Relaxed structures from a DFT study of an adlayer of CH2CHCH2 on Ni/Si-terminated NiSi(111)

They can include metastable forms and reference structures, such as a clean host or a free molecule. Learned potentials proposed many of the starting structures, and made any amorphous part.

A slab (C3H5Ni42Si48), relaxed in rev-vdW-DF2 with the first 51 atoms held:
98
Lattice="12.2077 0 0 -3.6401 9.4845 0 0 0 27.5" pbc="T T F"
Si 10.925 0.632 6
Si 5.643 3.794 6
Si 0.36 6.955 6
Ni 10.224 2.833 6.214
Ni 4.942 5.995 6.214
Ni -0.341 9.156 6.214
Si 5.426 0.475 6.349
Si 0.144 3.637 6.349
Si 7.069 6.798 6.349
Si 1.746 1.488 6.425
Si 8.671 4.65 6.425
Si 3.389 7.811 6.425
Ni 3.874 2.291 6.56
Ni -1.409 5.453 6.56
Ni 5.516 8.614 6.56
Si 8.455 1.331 6.774
Si 3.172 4.492 6.774
Si -2.11 7.654 6.774
Ni 6.365 2.25 7.511
Ni 1.083 5.412 7.511
Ni 8.008 8.573 7.511
Ni -0.119 1.743 7.78
Ni 6.806 4.905 7.78
Ni 1.523 8.066 7.78
Si 9.998 2.662 8.517
Si 4.716 5.824 8.517
Si -0.567 8.985 8.517
Ni 2.372 1.702 8.731
Ni 9.297 4.863 8.731
Ni 4.015 8.025 8.731
Si 6.102 0.357 8.942
Si 4.499 2.505 8.866
Si 0.82 3.518 8.942
Si -0.783 5.667 8.866
Si 7.745 6.68 8.942
Si 6.142 8.828 8.866
Ni 8.229 1.16 9.077
Ni 2.947 4.321 9.077
Ni -2.336 7.483 9.077
Si 0.603 0.2 9.291
Si 7.528 3.361 9.291
Si 2.246 6.522 9.291
Ni 10.721 1.119 10.028
Ni 5.438 4.28 10.028
Ni 0.156 7.441 10.028
Ni 4.236 0.612 10.296
Ni -1.046 3.773 10.296
Ni 5.879 6.934 10.296
Si 2.147 1.531 11.033
Si 9.072 4.692 11.033
Si 3.789 7.854 11.033
Ni 6.726 0.566 11.211
Ni 1.443 3.736 11.242
Ni 8.367 6.876 11.241
Si 8.85 1.343 11.422
Si 3.585 4.506 11.418
Si -1.699 7.668 11.418
Si 6.816 8.693 11.45
Si 5.191 2.365 11.506
Si -0.105 5.539 11.471
Ni 0.4 0.005 11.57
Ni 7.328 3.18 11.589
Ni 2.024 6.332 11.581
Si -0.282 2.227 11.729
Si 6.578 5.392 11.782
Si 1.346 8.558 11.792
Ni -0.772 9.46 12.546
Ni 9.752 3.092 12.591
Ni 4.457 6.306 12.554
Ni -2.006 5.75 12.83
Ni 4.95 8.942 12.849
Ni 3.301 2.618 12.86
Si 6.589 0.319 13.614
Si 8.173 6.543 13.624
Ni 5.819 2.58 13.725
Si 1.261 3.465 13.655
Ni 0.419 5.664 13.707
Ni 7.421 8.795 13.658
Ni -0.391 1.796 13.873
Si 2.55 6.379 13.946
Si 9.632 1.128 14.047
Si 7.951 3.586 14.049
Si 4.177 4.398 14.049
Ni 6.318 5.116 13.966
Si -1.039 7.529 13.999
Ni 1.15 8.204 13.978
Si -2.665 9.439 13.952
Si 4.268 0.948 14.21
Si -1.144 4.046 14.249
Si 5.82 7.298 14.233
C 9.018 1.697 15.787
C 8.828 3.22 15.771
C 10.148 3.987 15.936
H 8.075 1.186 16.032
H 9.956 5.036 16.216
H 9.773 1.389 16.533
H 8.113 3.534 16.553
H 10.773 3.536 16.725

A slab (C3H5Ni42Si48), relaxed in rev-vdW-DF2 with the first 51 atoms held:
98
Lattice="12.2077 0 0 -3.6401 9.4845 0 0 0 27.5" pbc="T T F"
Si 10.925 0.632 6
Si 5.643 3.794 6
Si 0.36 6.955 6
Ni 10.224 2.833 6.214
Ni 4.942 5.995 6.214
Ni -0.341 9.156 6.214
Si 5.426 0.475 6.349
Si 0.144 3.637 6.349
Si 7.069 6.798 6.349
Si 1.746 1.488 6.425
Si 8.671 4.65 6.425
Si 3.389 7.811 6.425
Ni 3.874 2.291 6.56
Ni -1.409 5.453 6.56
Ni 5.516 8.614 6.56
Si 8.455 1.331 6.774
Si 3.172 4.492 6.774
Si -2.11 7.654 6.774
Ni 6.365 2.25 7.511
Ni 1.083 5.412 7.511
Ni 8.008 8.573 7.511
Ni -0.119 1.743 7.78
Ni 6.806 4.905 7.78
Ni 1.523 8.066 7.78
Si 9.998 2.662 8.517
Si 4.716 5.824 8.517
Si -0.567 8.985 8.517
Ni 2.372 1.702 8.731
Ni 9.297 4.863 8.731
Ni 4.015 8.025 8.731
Si 6.102 0.357 8.942
Si 4.499 2.505 8.866
Si 0.82 3.518 8.942
Si -0.783 5.667 8.866
Si 7.745 6.68 8.942
Si 6.142 8.828 8.866
Ni 8.229 1.16 9.077
Ni 2.947 4.321 9.077
Ni -2.336 7.483 9.077
Si 0.603 0.2 9.291
Si 7.528 3.361 9.291
Si 2.246 6.522 9.291
Ni 10.721 1.119 10.028
Ni 5.438 4.28 10.028
Ni 0.156 7.441 10.028
Ni 4.236 0.612 10.296
Ni -1.046 3.773 10.296
Ni 5.879 6.934 10.296
Si 2.147 1.531 11.033
Si 9.072 4.692 11.033
Si 3.789 7.854 11.033
Ni 1.454 3.717 11.203
Ni 6.678 0.567 11.282
Ni 8.345 6.888 11.284
Si 8.846 1.34 11.435
Si 3.592 4.506 11.428
Si -1.698 7.652 11.433
Si 6.838 8.714 11.392
Si 5.185 2.387 11.476
Ni 7.326 3.139 11.535
Si -0.119 5.516 11.513
Ni 0.416 0.005 11.571
Ni 2.027 6.306 11.58
Si -0.306 2.231 11.775
Si 6.585 5.364 11.799
Si 1.327 8.506 11.754
Ni 4.459 6.312 12.598
Ni -0.753 9.459 12.573
Ni 9.735 3.097 12.663
Ni 4.957 8.917 12.707
Ni 3.305 2.626 12.852
Ni -2.03 5.753 12.875
Si 1.266 3.433 13.6
Ni 7.425 8.826 13.59
Ni 5.792 2.732 13.674
Ni 0.396 5.65 13.746
Si 8.134 6.611 13.67
Si 7.864 3.702 13.765
Si 0.962 0.046 13.942
Si 4.58 0.886 13.934
Ni -0.472 1.837 13.949
Ni 1.099 8.104 13.947
Ni 6.289 5.232 14.021
Si 2.522 6.338 13.959
Si -1.105 7.543 14.037
Si 9.577 1.074 14.07
Si 4.166 4.422 14.059
Si 3.178 9.102 14.138
Si -1.075 4.025 14.305
Si 5.721 7.461 14.324
C 8.652 1.012 15.768
C 4.1 9.266 15.85
H 8.069 1.934 15.915
C 4.915 7.958 16.003
H 4.268 7.128 16.334
H 9.434 0.987 16.55
H 3.375 9.365 16.678
H 5.706 8.078 16.764

A slab (C9H15Ni42Si48), relaxed in rev-vdW-DF2 with the first 51 atoms held:
114
Lattice="12.2077 0 0 -3.6401 9.4845 0 0 0 27.5" pbc="T T F"
Si 10.925 0.632 6
Si 5.643 3.794 6
Si 0.36 6.955 6
Ni 10.224 2.833 6.214
Ni 4.942 5.995 6.214
Ni -0.341 9.156 6.214
Si 5.426 0.475 6.349
Si 0.144 3.637 6.349
Si 7.069 6.798 6.349
Si 1.746 1.488 6.425
Si 8.671 4.65 6.425
Si 3.389 7.811 6.425
Ni 3.874 2.291 6.56
Ni -1.409 5.453 6.56
Ni 5.516 8.614 6.56
Si 8.455 1.331 6.774
Si 3.172 4.492 6.774
Si -2.11 7.654 6.774
Ni 6.365 2.25 7.511
Ni 1.083 5.412 7.511
Ni 8.008 8.573 7.511
Ni -0.119 1.743 7.78
Ni 6.806 4.905 7.78
Ni 1.523 8.066 7.78
Si 9.998 2.662 8.517
Si 4.716 5.824 8.517
Si -0.567 8.985 8.517
Ni 2.372 1.702 8.731
Ni 9.297 4.863 8.731
Ni 4.015 8.025 8.731
Si 6.102 0.357 8.942
Si 4.499 2.505 8.866
Si 0.82 3.518 8.942
Si -0.783 5.667 8.866
Si 7.745 6.68 8.942
Si 6.142 8.828 8.866
Ni 8.229 1.16 9.077
Ni 2.947 4.321 9.077
Ni -2.336 7.483 9.077
Si 0.603 0.2 9.291
Si 7.528 3.361 9.291
Si 2.246 6.522 9.291
Ni 10.721 1.119 10.028
Ni 5.438 4.28 10.028
Ni 0.156 7.441 10.028
Ni 4.236 0.612 10.296
Ni -1.046 3.773 10.296
Ni 5.879 6.934 10.296
Si 2.147 1.531 11.033
Si 9.072 4.692 11.033
Si 3.789 7.854 11.033
Ni 6.723 0.584 11.26
Ni 1.44 3.746 11.26
Ni 8.365 6.907 11.26
Si 8.859 1.327 11.439
Si 3.577 4.489 11.438
Si -1.706 7.651 11.438
Si 5.194 2.381 11.459
Si -0.089 5.542 11.459
Si 6.837 8.704 11.459
Ni 0.417 0.013 11.582
Ni 7.342 3.174 11.581
Ni 2.059 6.335 11.582
Si -0.281 2.239 11.711
Si 6.644 5.4 11.711
Si 1.362 8.562 11.711
Ni 9.75 3.088 12.583
Ni 4.467 6.25 12.584
Ni -0.815 9.411 12.584
Ni 3.309 2.58 12.829
Ni -1.974 5.741 12.829
Ni 4.952 8.903 12.829
Si 6.543 0.217 13.65
Ni 5.855 2.466 13.669
Si 1.26 3.378 13.651
Ni 0.572 5.627 13.669
Si 8.185 6.54 13.651
Ni 7.497 8.789 13.669
Ni -0.529 1.882 13.833
Ni 6.396 5.043 13.833
Ni 1.113 8.205 13.833
Si 1.047 0.361 14.027
Si 7.971 3.522 14.027
Si 2.69 6.685 14.027
Si 9.614 1.042 14.083
Si 4.331 4.204 14.083
Si -0.952 7.365 14.083
Si 4.153 0.947 14.247
Si -1.131 4.108 14.248
Si 5.795 7.27 14.247
C 1.907 0.029 15.764
C 8.993 1.662 15.809
C 8.831 3.19 15.763
C 3.71 4.823 15.809
C 3.549 6.352 15.764
C -1.573 7.985 15.809
C 3.226 0.805 15.934
C 10.151 3.965 15.934
C 4.868 7.128 15.934
H 8.031 1.185 16.054
H 2.748 4.347 16.057
H -2.534 7.508 16.058
H 3.018 1.837 16.266
H 9.942 4.997 16.264
H 4.66 8.16 16.266
H 1.183 0.361 16.53
H 8.108 3.522 16.529
H 2.825 6.685 16.53
H 9.735 1.352 16.567
H 4.454 4.514 16.566
H -0.828 7.676 16.566
H 3.865 0.333 16.702
H 10.79 3.496 16.703
H 5.507 6.656 16.702

A slab (C9H15Ni42Si48), relaxed in rev-vdW-DF2 with the first 51 atoms held:
114
Lattice="12.2077 0 0 -3.6401 9.4845 0 0 0 27.5" pbc="T T F"
Si 10.925 0.632 6
Si 5.643 3.794 6
Si 0.36 6.955 6
Ni 10.224 2.833 6.214
Ni 4.942 5.995 6.214
Ni -0.341 9.156 6.214
Si 5.426 0.475 6.349
Si 0.144 3.637 6.349
Si 7.069 6.798 6.349
Si 1.746 1.488 6.425
Si 8.671 4.65 6.425
Si 3.389 7.811 6.425
Ni 3.874 2.291 6.56
Ni -1.409 5.453 6.56
Ni 5.516 8.614 6.56
Si 8.455 1.331 6.774
Si 3.172 4.492 6.774
Si -2.11 7.654 6.774
Ni 6.365 2.25 7.511
Ni 1.083 5.412 7.511
Ni 8.008 8.573 7.511
Ni -0.119 1.743 7.78
Ni 6.806 4.905 7.78
Ni 1.523 8.066 7.78
Si 9.998 2.662 8.517
Si 4.716 5.824 8.517
Si -0.567 8.985 8.517
Ni 2.372 1.702 8.731
Ni 9.297 4.863 8.731
Ni 4.015 8.025 8.731
Si 6.102 0.357 8.942
Si 4.499 2.505 8.866
Si 0.82 3.518 8.942
Si -0.783 5.667 8.866
Si 7.745 6.68 8.942
Si 6.142 8.828 8.866
Ni 8.229 1.16 9.077
Ni 2.947 4.321 9.077
Ni -2.336 7.483 9.077
Si 0.603 0.2 9.291
Si 7.528 3.361 9.291
Si 2.246 6.522 9.291
Ni 10.721 1.119 10.028
Ni 5.438 4.28 10.028
Ni 0.156 7.441 10.028
Ni 4.236 0.612 10.296
Ni -1.046 3.773 10.296
Ni 5.879 6.934 10.296
Si 2.147 1.531 11.033
Si 9.072 4.692 11.033
Si 3.789 7.854 11.033
Ni 1.45 3.749 11.229
Ni 6.729 0.583 11.273
Ni 8.361 6.904 11.268
Si 8.867 1.334 11.439
Si 5.188 2.384 11.419
Si 3.58 4.505 11.431
Si -0.093 5.537 11.482
Si -1.708 7.621 11.452
Si 6.822 8.703 11.483
Ni 7.339 3.169 11.58
Ni 2.052 6.336 11.587
Ni -3.221 9.482 11.571
Si -0.27 2.233 11.665
Si 6.643 5.403 11.704
Si 1.365 8.561 11.716
Ni 9.75 3.094 12.606
Ni 4.459 6.268 12.588
Ni -0.811 9.391 12.578
Ni 3.307 2.58 12.794
Ni -1.967 5.723 12.891
Ni 4.961 8.962 12.898
Ni 5.794 2.458 13.605
Si 1.303 3.4 13.603
Si 6.536 0.229 13.673
Ni 0.574 5.614 13.703
Si 8.183 6.551 13.668
Ni 7.494 8.798 13.691
Ni -0.423 1.833 13.752
Ni 6.374 5.057 13.817
Ni 1.121 8.194 13.838
Si 1.066 0.268 14.036
Si 7.89 3.471 13.976
Si 2.688 6.669 14.046
Si 9.685 1.142 14.121
Si 4.31 4.204 14.065
Si -0.939 7.353 14.116
Si 4.137 0.938 14.233
Si -1.086 4.031 14.255
Si 5.791 7.275 14.255
C 1.916 0.015 15.785
C 9.52 2.147 15.842
C 8.221 2.929 15.803
C 3.727 4.81 15.811
C 3.559 6.339 15.778
C 3.22 0.819 15.926
C 4.876 7.116 15.947
C -1.531 7.975 15.85
C 10.69 3.164 15.951
H 7.344 2.318 16.068
H 2.772 4.328 16.075
H -2.475 7.476 16.119
H 2.993 1.855 16.231
H -0.589 2.67 16.289
H 4.667 8.148 16.279
H 1.188 0.348 16.548
H 8.236 3.812 16.469
H 4.486 4.499 16.552
H 2.838 6.663 16.55
H -0.764 7.689 16.593
H 3.873 0.381 16.702
H 9.563 1.436 16.688
H 10.441 3.921 16.721
H 5.52 6.645 16.711

A slab (C12H20Ni42Si48), relaxed in rev-vdW-DF2 with the first 51 atoms held:
122
Lattice="12.2077 0 0 -3.6401 9.4845 0 0 0 27.5" pbc="T T F"
Si 10.925 0.632 6
Si 5.643 3.794 6
Si 0.36 6.955 6
Ni 10.224 2.833 6.214
Ni 4.942 5.995 6.214
Ni -0.341 9.156 6.214
Si 5.426 0.475 6.349
Si 0.144 3.637 6.349
Si 7.069 6.798 6.349
Si 1.746 1.488 6.425
Si 8.671 4.65 6.425
Si 3.389 7.811 6.425
Ni 3.874 2.291 6.56
Ni -1.409 5.453 6.56
Ni 5.516 8.614 6.56
Si 8.455 1.331 6.774
Si 3.172 4.492 6.774
Si -2.11 7.654 6.774
Ni 6.365 2.25 7.511
Ni 1.083 5.412 7.511
Ni 8.008 8.573 7.511
Ni -0.119 1.743 7.78
Ni 6.806 4.905 7.78
Ni 1.523 8.066 7.78
Si 9.998 2.662 8.517
Si 4.716 5.824 8.517
Si -0.567 8.985 8.517
Ni 2.372 1.702 8.731
Ni 9.297 4.863 8.731
Ni 4.015 8.025 8.731
Si 6.102 0.357 8.942
Si 4.499 2.505 8.866
Si 0.82 3.518 8.942
Si -0.783 5.667 8.866
Si 7.745 6.68 8.942
Si 6.142 8.828 8.866
Ni 8.229 1.16 9.077
Ni 2.947 4.321 9.077
Ni -2.336 7.483 9.077
Si 0.603 0.2 9.291
Si 7.528 3.361 9.291
Si 2.246 6.522 9.291
Ni 10.721 1.119 10.028
Ni 5.438 4.28 10.028
Ni 0.156 7.441 10.028
Ni 4.236 0.612 10.296
Ni -1.046 3.773 10.296
Ni 5.879 6.934 10.296
Si 2.147 1.531 11.033
Si 9.072 4.692 11.033
Si 3.789 7.854 11.033
Ni 6.741 0.583 11.23
Ni 1.437 3.742 11.248
Ni 8.365 6.901 11.259
Si 8.878 1.373 11.447
Si 3.573 4.496 11.421
Si -0.092 5.545 11.447
Si -1.708 7.655 11.432
Si 5.194 2.377 11.482
Si 6.842 8.709 11.45
Ni 0.414 0.016 11.584
Ni 2.064 6.343 11.561
Si -0.295 2.239 11.727
Ni 7.331 3.176 11.656
Si 6.639 5.403 11.696
Si 1.351 8.56 11.699
Ni 4.462 6.261 12.58
Ni -0.836 9.418 12.586
Ni 9.748 3.127 12.694
Ni 3.299 2.59 12.826
Ni -1.965 5.764 12.846
Ni 4.961 8.914 12.803
Si 6.526 0.192 13.558
Si 1.272 3.419 13.634
Ni 0.609 5.701 13.625
Si 8.191 6.594 13.657
Ni 7.488 8.833 13.674
Ni 5.819 2.457 13.807
Ni 6.383 5.091 13.816
Ni 1.107 8.242 13.837
Ni -0.532 1.934 13.871
Si 1.025 0.384 14.034
Si 7.965 3.586 14.024
Si 4.295 4.25 14.037
Si 2.696 6.721 14.025
Si 9.605 1.062 14.082
Si -0.954 7.398 14.09
Si 4.086 0.953 14.239
Si 5.797 7.307 14.237
Si -1.03 4.195 14.3
C 1.888 0.053 15.773
C 8.863 1.499 15.803
C 6.453 2.34 15.751
C 7.932 2.709 15.773
C 3.708 4.855 15.78
C 3.558 6.383 15.756
C -1.579 8.012 15.82
C 3.2 0.838 15.944
C 4.892 7.13 15.93
H 2.75 4.375 16.026
H -2.539 7.53 16.066
H 8.347 0.621 16.225
H 6.275 1.345 16.188
C -1.28 4.366 16.214
H 2.984 1.872 16.264
H 5.839 3.074 16.288
H 4.71 8.149 16.307
H 9.741 1.678 16.445
H -1.932 5.246 16.352
H 1.16 0.384 16.536
H 4.447 4.542 16.541
H 2.844 6.716 16.533
H 8.161 3.429 16.579
H 10.396 3.486 16.598
H -0.837 7.713 16.583
H 3.842 0.375 16.715
H 5.536 6.622 16.671
H 0.515 5.506 16.794
C 0.019 4.536 16.921
C 0.623 3.586 17.646
H 0.168 2.601 17.785
H 1.585 3.759 18.131

A slab (C12H20Ni42Si48), relaxed in rev-vdW-DF2 with the first 51 atoms held:
122
Lattice="12.2077 0 0 -3.6401 9.4845 0 0 0 27.5" pbc="T T F"
Si 10.925 0.632 6
Si 5.643 3.794 6
Si 0.36 6.955 6
Ni 10.224 2.833 6.214
Ni 4.942 5.995 6.214
Ni -0.341 9.156 6.214
Si 5.426 0.475 6.349
Si 0.144 3.637 6.349
Si 7.069 6.798 6.349
Si 1.746 1.488 6.425
Si 8.671 4.65 6.425
Si 3.389 7.811 6.425
Ni 3.874 2.291 6.56
Ni -1.409 5.453 6.56
Ni 5.516 8.614 6.56
Si 8.455 1.331 6.774
Si 3.172 4.492 6.774
Si -2.11 7.654 6.774
Ni 6.365 2.25 7.511
Ni 1.083 5.412 7.511
Ni 8.008 8.573 7.511
Ni -0.119 1.743 7.78
Ni 6.806 4.905 7.78
Ni 1.523 8.066 7.78
Si 9.998 2.662 8.517
Si 4.716 5.824 8.517
Si -0.567 8.985 8.517
Ni 2.372 1.702 8.731
Ni 9.297 4.863 8.731
Ni 4.015 8.025 8.731
Si 6.102 0.357 8.942
Si 4.499 2.505 8.866
Si 0.82 3.518 8.942
Si -0.783 5.667 8.866
Si 7.745 6.68 8.942
Si 6.142 8.828 8.866
Ni 8.229 1.16 9.077
Ni 2.947 4.321 9.077
Ni -2.336 7.483 9.077
Si 0.603 0.2 9.291
Si 7.528 3.361 9.291
Si 2.246 6.522 9.291
Ni 10.721 1.119 10.028
Ni 5.438 4.28 10.028
Ni 0.156 7.441 10.028
Ni 4.236 0.612 10.296
Ni -1.046 3.773 10.296
Ni 5.879 6.934 10.296
Si 2.147 1.531 11.033
Si 9.072 4.692 11.033
Si 3.789 7.854 11.033
Ni 6.742 0.584 11.233
Ni 1.439 3.743 11.246
Ni 8.365 6.9 11.262
Si 8.88 1.373 11.448
Si 3.574 4.498 11.42
Si -1.709 7.65 11.432
Si 5.194 2.379 11.473
Si -0.092 5.544 11.45
Si 6.841 8.709 11.452
Ni 0.414 0.015 11.583
Ni 2.064 6.343 11.56
Si -0.293 2.239 11.723
Ni 7.333 3.175 11.653
Si 6.638 5.403 11.697
Si 1.351 8.559 11.697
Ni 4.461 6.263 12.582
Ni -0.835 9.415 12.583
Ni 9.747 3.127 12.699
Ni 3.301 2.589 12.821
Ni 4.963 8.919 12.808
Ni -1.964 5.763 12.858
Si 6.53 0.186 13.558
Si 1.28 3.422 13.629
Ni 0.614 5.7 13.627
Si 8.192 6.594 13.662
Ni 7.487 8.833 13.677
Ni 5.818 2.444 13.789
Ni 6.381 5.093 13.817
Ni 1.113 8.238 13.836
Ni -0.526 1.929 13.864
Si 1.025 0.374 14.031
Si 7.954 3.582 14.022
Si 4.298 4.246 14.036
Si 2.695 6.708 14.031
Si 9.605 1.066 14.091
Si -0.951 7.399 14.089
Si 4.084 0.948 14.232
Si 5.796 7.308 14.238
Si -1.02 4.19 14.296
C 6.448 2.267 15.725
C 1.89 0.055 15.772
C 8.9 1.543 15.819
C 7.908 2.701 15.769
C 3.726 4.849 15.783
C 3.564 6.376 15.759
C -1.567 8.015 15.822
C 3.201 0.844 15.938
C 4.889 7.137 15.931
H 2.771 4.365 16.043
H 6.314 1.255 16.14
H -2.517 7.523 16.08
H 2.984 1.881 16.249
C -1.216 4.329 16.219
H 8.456 0.662 16.314
H 5.796 2.957 16.278
H 4.694 8.159 16.294
H 9.789 1.814 16.409
H 1.163 0.382 16.538
H 9.957 4.057 16.474
H 4.476 4.541 16.537
H -1.077 5.391 16.475
H 2.846 6.701 16.535
H 8.077 3.427 16.586
H -0.812 7.729 16.578
H 3.843 0.388 16.712
H 5.535 6.644 16.68
H -0.369 2.395 16.867
C -0.234 3.482 16.949
C 0.807 3.943 17.654
H 0.99 5.016 17.761
H 1.502 3.267 18.156

A slab (C12H20Ni42Si48), relaxed in rev-vdW-DF2 with the first 51 atoms held:
122
Lattice="12.2077 0 0 -3.6401 9.4845 0 0 0 27.5" pbc="T T F"
Si 10.925 0.632 6
Si 5.643 3.794 6
Si 0.36 6.955 6
Ni 10.224 2.833 6.214
Ni 4.942 5.995 6.214
Ni -0.341 9.156 6.214
Si 5.426 0.475 6.349
Si 0.144 3.637 6.349
Si 7.069 6.798 6.349
Si 1.746 1.488 6.425
Si 8.671 4.65 6.425
Si 3.389 7.811 6.425
Ni 3.874 2.291 6.56
Ni -1.409 5.453 6.56
Ni 5.516 8.614 6.56
Si 8.455 1.331 6.774
Si 3.172 4.492 6.774
Si -2.11 7.654 6.774
Ni 6.365 2.25 7.511
Ni 1.083 5.412 7.511
Ni 8.008 8.573 7.511
Ni -0.119 1.743 7.78
Ni 6.806 4.905 7.78
Ni 1.523 8.066 7.78
Si 9.998 2.662 8.517
Si 4.716 5.824 8.517
Si -0.567 8.985 8.517
Ni 2.372 1.702 8.731
Ni 9.297 4.863 8.731
Ni 4.015 8.025 8.731
Si 6.102 0.357 8.942
Si 4.499 2.505 8.866
Si 0.82 3.518 8.942
Si -0.783 5.667 8.866
Si 7.745 6.68 8.942
Si 6.142 8.828 8.866
Ni 8.229 1.16 9.077
Ni 2.947 4.321 9.077
Ni -2.336 7.483 9.077
Si 0.603 0.2 9.291
Si 7.528 3.361 9.291
Si 2.246 6.522 9.291
Ni 10.721 1.119 10.028
Ni 5.438 4.28 10.028
Ni 0.156 7.441 10.028
Ni 4.236 0.612 10.296
Ni -1.046 3.773 10.296
Ni 5.879 6.934 10.296
Si 2.147 1.531 11.033
Si 9.072 4.692 11.033
Si 3.789 7.854 11.033
Ni 8.371 6.902 11.212
Ni 6.737 0.599 11.265
Ni 1.433 3.74 11.255
Si 8.872 1.381 11.449
Si 3.569 4.474 11.431
Si -1.718 7.637 11.444
Si 5.237 2.387 11.492
Si -0.117 5.536 11.469
Si 6.839 8.714 11.46
Ni 0.404 0.014 11.601
Ni 2.05 6.334 11.564
Si -0.281 2.233 11.731
Ni 7.373 3.218 11.682
Si 6.643 5.407 11.675
Si 1.352 8.553 11.693
Ni 9.818 3.114 12.638
Ni 4.44 6.249 12.578
Ni -0.833 9.39 12.593
Ni 3.343 2.529 12.83
Ni 4.952 8.919 12.792
Ni -2.003 5.7 12.952
Si 6.5 0.088 13.572
Si 1.307 3.337 13.626
Ni 0.606 5.631 13.635
Si 8.171 6.754 13.555
Ni 7.41 8.897 13.732
Ni 5.888 2.353 13.807
Ni 6.37 5.101 13.774
Ni 1.105 8.156 13.821
Ni -0.553 1.895 13.883
Si 8.398 4.247 13.875
Si 1.014 0.359 14.044
Si 4.344 4.165 14.034
Si 2.685 6.627 14.043
Si 9.509 1.165 14.074
Si -0.946 7.357 14.119
Si 5.738 7.311 14.234
Si 4.116 0.89 14.264
Si -0.932 4.116 14.367
C 7.156 2.385 15.469
C 8.336 1.427 15.593
C 7.675 3.805 15.611
C 1.879 0.011 15.779
H 7.992 0.412 15.847
H 6.84 4.51 15.836
C 3.764 4.756 15.783
C 3.571 6.281 15.77
C -1.597 7.968 15.834
C 4.881 7.071 15.944
C 3.198 0.785 15.953
H 2.823 4.25 16.044
H -2.562 7.49 16.068
H 6.399 2.16 16.243
H 2.987 1.821 16.27
C -1.193 4.22 16.285
H 8.986 1.754 16.434
H 8.397 3.937 16.441
H 4.673 8.069 16.363
H 1.151 0.349 16.54
H 4.528 4.452 16.527
H -1.849 5.087 16.474
H 10.502 3.309 16.627
H 2.851 6.586 16.552
H -0.866 7.669 16.608
H 3.831 0.318 16.729
H 5.557 6.565 16.657
H 0.595 5.36 16.879
C 0.113 4.38 16.981
C 0.731 3.415 17.674
H 0.286 2.423 17.785
H 1.694 3.585 18.159

A slab (C15H25Ni42Si48), relaxed in rev-vdW-DF2 with the first 51 atoms held:
130
Lattice="12.2077 0 0 -3.6401 9.4845 0 0 0 27.5" pbc="T T F"
Si 10.925 0.632 6
Si 5.643 3.794 6
Si 0.36 6.955 6
Ni 10.224 2.833 6.214
Ni 4.942 5.995 6.214
Ni -0.341 9.156 6.214
Si 5.426 0.475 6.349
Si 0.144 3.637 6.349
Si 7.069 6.798 6.349
Si 1.746 1.488 6.425
Si 8.671 4.65 6.425
Si 3.389 7.811 6.425
Ni 3.874 2.291 6.56
Ni -1.409 5.453 6.56
Ni 5.516 8.614 6.56
Si 8.455 1.331 6.774
Si 3.172 4.492 6.774
Si -2.11 7.654 6.774
Ni 6.365 2.25 7.511
Ni 1.083 5.412 7.511
Ni 8.008 8.573 7.511
Ni -0.119 1.743 7.78
Ni 6.806 4.905 7.78
Ni 1.523 8.066 7.78
Si 9.998 2.662 8.517
Si 4.716 5.824 8.517
Si -0.567 8.985 8.517
Ni 2.372 1.702 8.731
Ni 9.297 4.863 8.731
Ni 4.015 8.025 8.731
Si 6.102 0.357 8.942
Si 4.499 2.505 8.866
Si 0.82 3.518 8.942
Si -0.783 5.667 8.866
Si 7.745 6.68 8.942
Si 6.142 8.828 8.866
Ni 8.229 1.16 9.077
Ni 2.947 4.321 9.077
Ni -2.336 7.483 9.077
Si 0.603 0.2 9.291
Si 7.528 3.361 9.291
Si 2.246 6.522 9.291
Ni 10.721 1.119 10.028
Ni 5.438 4.28 10.028
Ni 0.156 7.441 10.028
Ni 4.236 0.612 10.296
Ni -1.046 3.773 10.296
Ni 5.879 6.934 10.296
Si 2.147 1.531 11.033
Si 9.072 4.692 11.033
Si 3.789 7.854 11.033
Ni 1.438 3.738 11.235
Ni 6.72 0.587 11.265
Ni 8.367 6.909 11.302
Si 8.863 1.366 11.437
Si 3.569 4.464 11.428
Si 6.837 8.717 11.391
Si 5.234 2.385 11.479
Si -0.107 5.538 11.468
Si -1.691 7.644 11.509
Ni 0.423 0.005 11.584
Ni 7.385 3.205 11.642
Ni 2.052 6.33 11.566
Si -0.262 2.231 11.705
Si 6.632 5.384 11.656
Si 1.306 8.542 11.737
Ni 9.82 3.092 12.616
Ni 4.439 6.242 12.557
Ni 4.928 8.901 12.735
Ni -0.847 9.421 12.725
Ni 3.36 2.535 12.845
Ni -2.011 5.682 12.905
Si 6.502 0.08 13.561
Si 1.32 3.353 13.611
Ni 0.602 5.659 13.648
Ni 7.383 8.857 13.582
Ni 6.036 2.391 13.741
Ni -0.539 1.887 13.84
Ni 6.389 5.118 13.762
Si 8.367 4.166 13.882
Ni 1.07 8.198 13.908
Si 0.913 0.247 14.036
Si 9.545 1.11 14.004
Si 4.39 4.165 13.999
Si 2.679 6.655 14.023
Si 8.215 6.705 13.97
Si -0.97 7.314 14.184
Si 5.747 7.306 14.187
Si 4.24 1.002 14.331
Si -0.922 4.112 14.336
C 7.278 2.289 15.455
C 8.419 1.293 15.552
C 7.843 3.673 15.668
C 3.589 6.28 15.734
H 8.038 0.282 15.754
C 3.822 4.764 15.751
C 8.874 6.791 15.79
C -2.056 7.628 15.796
C -2.401 9.117 15.83
C 4.889 7.084 15.903
H 2.902 4.225 16.017
H 7.06 4.392 15.98
H 6.512 2.05 16.202
H 9.06 5.774 16.15
H 2.039 0.219 16.282
C 4.105 1.279 16.251
C -1.031 4.017 16.276
H 4.673 8.074 16.331
H 9.072 1.562 16.41
H 8.628 3.693 16.445
H -3.32 9.306 16.413
H 3.07 1.59 16.464
H 4.729 2.151 16.494
H 4.597 4.495 16.494
H 2.87 6.572 16.523
H 8.111 7.237 16.454
H 10.7 3.064 16.557
H -1.673 4.84 16.625
H 5.569 6.577 16.613
H -1.416 7.354 16.658
H 0.787 5.12 16.841
C 0.312 4.133 16.907
H 0.283 8.665 16.908
C 4.526 0.086 17.041
C 0.952 3.135 17.528
H 0.509 2.138 17.607
C 5.589 0.016 17.853
H 6.239 0.875 18.035
H 1.928 3.282 17.994
H 2.198 8.575 18.377
